Relaxed surfaces of ScTe5 (Cmcm)

Miller indices refer to the conventional cell with roughly a = 3.9 Å, b = 16.3 Å, c = 13.8 Å. A slab's termination, or an adsorbate's site, needn't be the most stable one. Unless it was free, the lattice is the bulk crystal's, which may come from another functional.

A (010) slab (4 Sc and 20 Te atoms), relaxed in r2SCAN+D4:
24
Lattice="3.8607 0 0 0 13.7015 0 0 0 28.3787" pbc="T T F"
Te 0 8.924 7.432
Te 0 11.628 7.432
Te 1.93 3.425 9.078
Sc 1.93 10.276 9.308
Te 0 0.929 9.737
Te 0 5.922 9.737
Te 1.93 7.773 10.924
Te 1.93 12.779 10.924
Sc 0 3.425 11.347
Te 0 10.276 11.568
Te 1.93 2.071 13.215
Te 1.93 4.779 13.215
Te 1.93 8.922 15.164
Te 1.93 11.63 15.164
Te 0 3.425 16.811
Sc 0 10.276 17.031
Te 1.93 0.923 17.455
Te 1.93 5.928 17.455
Te 0 7.78 18.642
Te 0 12.773 18.642
Sc 1.93 3.425 19.071
Te 1.93 10.276 19.301
Te 0 2.073 20.946
Te 0 4.777 20.946

A (041) slab (6 Sc and 30 Te atoms), relaxed in r2SCAN+D4 with the first 18 atoms held:
36
Lattice="3.8607 0 0 1.9303 28.4645 0 0 0 30.4626" pbc="T T F"
Te 1.93 13.015 11.89
Te 1.93 19.124 12.551
Sc 3.861 14.822 13.312
Sc 1.93 21.975 13.444
Te 3.861 17.673 14.204
Te 1.93 2.433 14.863
Te 1.93 10.753 14.904
Te 3.861 23.783 14.866
Te 3.861 8.172 14.969
Te 1.93 15.435 15.493
Te 3.861 12.853 15.559
Te 3.861 21.173 15.599
Te 3.861 28.289 15.597
Te 1.93 5.934 16.258
Sc 3.861 1.632 17.019
Sc 1.93 8.785 17.15
Te 3.861 4.482 17.911
Te 3.861 10.592 18.573
Te 3.861 0.469 7.542
Te 1.93 26.295 8.195
Sc 3.861 27.98 9.659
Te 1.93 15.618 11.146
Te 1.93 23.973 11.207
Te 3.861 21.288 11.281
Te 3.861 0.122 11.793
Te 3.861 26.082 11.872
Te 3.861 26.028 18.63
Te 1.93 23.394 18.661
Te 1.93 2.241 19.204
Te 3.861 7.989 19.315
Te 1.93 28.116 19.257
Te 3.861 21.093 19.887
Sc 3.861 23.99 20.816
Te 1.93 19.717 21.444
Te 1.93 25.707 22.373
Te 1.93 23.041 22.907

A (021) slab (8 Sc and 40 Te atoms), relaxed in r2SCAN+D4:
48
Lattice="3.8607 0 0 0 31.4344 0 0 0 28.4673" pbc="T T F"
Te 0 30.097 7.729
Te 1.93 0.724 8.174
Te 0 12.204 8.16
Te 1.93 27.566 8.19
Te 1.93 6.472 9.084
Te 0 21.502 9.527
Te 1.93 10.263 9.746
Te 0 25.45 9.888
Sc 1.93 13.146 10.169
Te 1.93 4.068 10.321
Sc 0 28.419 10.26
Te 0 19.229 10.999
Te 0 15.256 11.163
Te 1.93 30.505 11.221
Sc 0 6.149 11.368
Te 0 9.136 11.642
Sc 1.93 21.394 11.837
Te 1.93 24.386 11.815
Te 0 12.817 12.38
Te 1.93 28.128 12.574
Te 1.93 7.073 13.427
Te 0 22.712 13.658
Te 1.93 2.447 13.878
Te 0 4.654 13.946
Te 0 17.983 14.521
Te 1.93 20.19 14.59
Te 0 31.359 14.81
Te 1.93 15.564 15.04
Te 1.93 25.944 15.893
Te 0 9.82 16.087
Sc 1.93 1.243 16.631
Te 1.93 29.685 16.652
Te 0 13.501 16.826
Sc 0 16.488 17.099
Te 1.93 23.567 17.246
Te 0 7.381 17.304
Te 0 3.408 17.469
Te 1.93 18.569 18.147
Sc 0 25.652 18.207
Sc 1.93 9.491 18.299
Te 0 28.621 18.579
Te 1.93 12.374 18.721
Te 0 1.135 18.94
Te 1.93 16.165 19.384
Te 0 10.433 20.307
Te 1.93 21.913 20.293
Te 1.93 26.505 20.277
Te 0 23.974 20.738
